Relaxed structures: Hg0.5625Cd0.4375Se/Hg0.5625Cd0.4375S on CdS0.375Se0.625(001)

Each layer is strained to the substrate's lattice, and an alloy is one quasirandom cell.

Bulk Hg0.5625Cd0.4375Se, strained in its (001) plane (7 Cd, 9 Hg and 16 Se atoms), relaxed in r2SCAN+rVV10:
32
Lattice="8.515 0 0 0 8.515 0 0 0 12.6481" pbc="T T T"
Cd 4.26 4.261 0.795
Hg 8.509 4.263 0.799
Hg 4.261 8.51 0.797
Hg 8.511 8.512 0.799
Se 2.141 4.275 2.37
Se 6.369 4.257 2.385
Se 2.129 8.505 2.388
Se 6.387 8.513 2.402
Hg 2.131 2.137 3.957
Cd 6.387 2.132 3.952
Cd 2.128 6.384 3.96
Cd 6.385 6.38 3.956
Se 4.274 2.142 5.536
Se 8.501 2.143 5.533
Se 4.258 6.369 5.52
Se 8.514 6.368 5.519
Cd 4.263 4.261 7.112
Cd 8.511 4.261 7.112
Hg 4.263 8.509 7.104
Hg 8.511 8.509 7.103
Se 2.13 -0.001 8.69
Se 2.13 4.256 8.665
Se 6.386 4.275 8.68
Se 6.386 8.504 8.706
Hg 2.132 2.135 10.273
Hg 6.383 2.138 10.272
Hg 2.133 6.378 10.273
Cd 6.382 6.38 10.274
Se 8.503 6.388 11.846
Se 0 2.13 11.861
Se 4.257 2.139 11.872
Se 4.271 6.372 11.858

Bulk Hg0.5625Cd0.4375S, strained in its (001) plane (7 Cd, 9 Hg and 16 S atoms), relaxed in r2SCAN+rVV10:
32
Lattice="8.515 0 0 0 8.515 0 0 0 11.3429" pbc="T T T"
Cd 4.257 4.259 0.712
Hg 8.508 4.264 0.719
Hg 4.261 8.508 0.718
Hg 8.512 8.512 0.72
S 2.141 4.277 2.125
S 6.366 4.256 2.139
S 2.129 8.506 2.146
S 6.387 8.512 2.159
Cd 6.388 2.131 3.542
Cd 6.386 6.379 3.548
Hg 2.131 2.141 3.551
Cd 2.127 6.386 3.553
S 4.258 6.366 4.948
S 8.513 6.365 4.947
S 4.276 2.143 4.965
S 8.5 2.144 4.961
Cd 4.263 4.259 6.38
Cd 8.511 4.259 6.38
Hg 4.264 8.508 6.368
Hg 8.51 8.508 6.366
S 2.129 4.255 7.768
S 6.387 4.278 7.784
S 2.129 8.514 7.79
S 6.387 8.505 7.808
Hg 2.132 2.134 9.211
Hg 6.383 2.14 9.212
Hg 2.134 6.378 9.211
Cd 6.384 6.384 9.214
S 0 2.13 10.638
S 4.256 2.138 10.648
S 4.272 6.371 10.634
S 8.504 6.389 10.622

A superlattice of the two layers (22 Cd, 26 Hg, 24 S and 24 Se atoms), relaxed in r2SCAN:
96
Lattice="8.515 0 0 0 8.515 0 0 0 35.9866" pbc="T T T"
Hg 8.512 0.001 0.773
Cd 4.258 4.259 0.762
Hg 8.508 4.266 0.774
Hg 4.261 8.509 0.775
Se 2.141 4.276 2.337
Se 6.366 4.258 2.352
Se 2.128 8.508 2.357
Se 6.388 8.511 2.371
Hg 2.131 2.142 3.926
Cd 6.389 2.133 3.913
Cd 2.127 6.385 3.927
Cd 6.386 6.378 3.923
Se 4.277 2.142 5.502
Se 8.5 2.143 5.501
Se 4.257 6.368 5.486
Se 8.514 6.367 5.486
Cd 4.262 4.26 7.081
Cd 8.511 4.26 7.082
Hg 4.263 8.509 7.07
Hg 8.511 8.509 7.069
Se 2.13 4.256 8.633
Se 6.387 4.277 8.647
Se 2.13 8.513 8.656
Se 6.387 8.504 8.673
Hg 2.131 2.134 10.239
Hg 6.384 2.139 10.236
Hg 2.132 6.378 10.241
Cd 6.384 6.381 10.242
Se 0 2.131 11.827
Se 4.257 2.14 11.835
Se 4.271 6.369 11.822
Se 8.504 6.386 11.812
Cd 4.258 4.259 13.408
Hg 8.508 4.263 13.416
Hg 4.261 8.509 13.402
Hg 8.512 8.512 13.41
Se 2.141 4.275 14.981
Se 6.366 4.256 14.995
Se 2.131 8.504 14.994
Se 6.385 8.512 15.007
Hg 2.137 2.135 16.563
Cd 6.384 2.13 16.555
Cd 2.133 6.385 16.569
Cd 6.379 6.38 16.561
Se 4.275 2.139 18.141
Se 8.504 2.128 18.124
Se 4.257 6.367 18.126
Se 8.512 6.39 18.109
Cd 4.257 4.257 19.714
Hg 8.507 4.264 19.708
Hg 4.26 8.506 19.709
Hg 8.513 8.513 19.713
S 2.138 4.278 21.125
S 6.369 4.256 21.14
S 2.129 8.506 21.147
S 6.387 8.509 21.157
Cd 6.389 2.129 22.541
Hg 2.131 2.141 22.555
Cd 2.127 6.387 22.558
Cd 6.387 6.379 22.551
S 4.277 2.142 23.966
S 8.499 2.143 23.964
S 4.258 6.364 23.95
S 8.513 6.363 23.95
Cd 4.263 4.257 25.385
Cd 8.511 4.257 25.386
Hg 4.264 8.507 25.369
Hg 8.509 8.507 25.368
S 2.129 4.255 26.773
S 6.386 4.278 26.789
S 2.129 8.514 26.794
S 6.386 8.505 26.813
Hg 2.131 2.133 28.218
Hg 6.383 2.14 28.218
Hg 2.133 6.378 28.218
Cd 6.383 6.384 28.221
S 0 2.131 29.648
S 4.271 6.37 29.642
S 8.504 6.387 29.632
S 4.256 2.138 29.657
Cd 4.256 4.258 31.068
Hg 8.507 4.264 31.079
Hg 4.261 8.507 31.069
Hg 8.513 8.512 31.073
S 2.141 4.278 32.487
S 6.365 4.258 32.501
S 2.131 8.506 32.502
S 6.386 8.514 32.514
Hg 2.135 2.139 33.913
Cd 6.386 2.131 33.904
Cd 2.131 6.389 33.918
Cd 6.382 6.384 33.91
S 4.276 2.138 35.338
S 8.503 2.131 35.322
S 4.258 6.372 35.323
S 8.512 6.39 35.308
